Relaxed surfaces of Zr3Hf2N4 (C2/m)

Miller indices refer to the conventional cell with roughly a = 10.7 Å, b = 3.2 Å, c = 7.9 Å, beta = 119.5°. A slab's termination, or an adsorbate's site, needn't be the most stable one. Unless it was free, the lattice is the bulk crystal's, which may come from another functional.

A (001) slab (4 Hf, 8 N and 6 Zr atoms), relaxed in r2SCAN:
18
Lattice="3.2156 0 0 -1.6078 5.3485 0 0 0 27.4082" pbc="T T F"
Zr 0 2.937 7.702
N 1.608 4.392 8.183
Hf 1.608 0.387 8.868
N 0 1.894 9.576
Zr 1.608 3.397 10.326
N 0 4.928 10.915
Hf 0 1.007 11.581
N 1.608 2.361 12.348
Zr 0 3.846 12.97
Zr 1.608 1.502 14.439
N 0 2.988 15.06
Hf 1.608 4.341 15.828
N 1.608 0.421 16.493
Zr 0 1.951 17.082
N 1.608 3.454 17.833
Hf 0 4.962 18.54
N 0 0.957 19.226
Zr 1.608 2.412 19.706

A (001) slab with H added as an adsorbate (1 H, 12 Hf, 24 N and 18 Zr atoms), relaxed in r2SCAN with the first 27 atoms held:
55
Lattice="-4.8234 5.3485 0 -4.8234 -5.3485 0 0 0 27.4082" pbc="T T F"
Zr -4.823 -2.412 6.452
Zr -6.431 2.937 6.452
Zr -3.216 2.937 6.452
N -6.431 -0.957 6.933
N -3.216 -0.957 6.933
N -4.823 4.392 6.933
Hf -8.039 0.387 7.618
Hf -4.823 0.387 7.618
Hf -1.608 0.387 7.618
N -4.823 -3.454 8.326
N -6.431 1.894 8.326
N -3.216 1.894 8.326
Zr -6.431 -1.951 9.076
Zr -3.216 -1.951 9.076
Zr -4.823 3.397 9.076
N -8.039 -0.421 9.665
N -4.823 -0.421 9.665
N -1.608 -0.421 9.665
Hf -4.823 -4.341 10.331
Hf -6.431 1.007 10.331
Hf -3.216 1.007 10.331
N -6.431 -2.988 11.098
N -3.216 -2.988 11.098
N -4.823 2.361 11.098
Zr -8.039 -1.502 11.72
Zr -4.823 -1.502 11.72
Zr -1.608 -1.502 11.72
Zr -8.039 1.499 13.188
Zr -4.823 1.499 13.188
Zr -1.608 1.497 13.198
N -4.823 -2.369 13.817
N -6.431 2.981 13.812
N -3.216 2.98 13.817
Hf -6.431 -1.016 14.572
Hf -3.218 -1.015 14.567
Hf -4.821 4.334 14.567
N -8.038 0.413 15.236
N -4.824 0.413 15.236
N -1.608 0.431 15.23
Zr -6.431 1.939 15.831
Zr -4.813 -3.405 15.851
Zr -3.226 1.944 15.851
N -6.431 -1.898 16.579
N -3.202 -1.89 16.58
N -4.837 3.459 16.58
Hf -8.038 -0.392 17.285
Hf -4.824 -0.392 17.285
Hf -1.608 -0.382 17.258
N -4.838 -4.415 18.001
N -6.431 0.933 17.99
N -3.201 0.934 18.001
Zr -3.228 -2.969 18.444
Zr -4.811 2.38 18.444
Zr -6.431 -2.947 18.459
H -1.608 -1.691 18.997
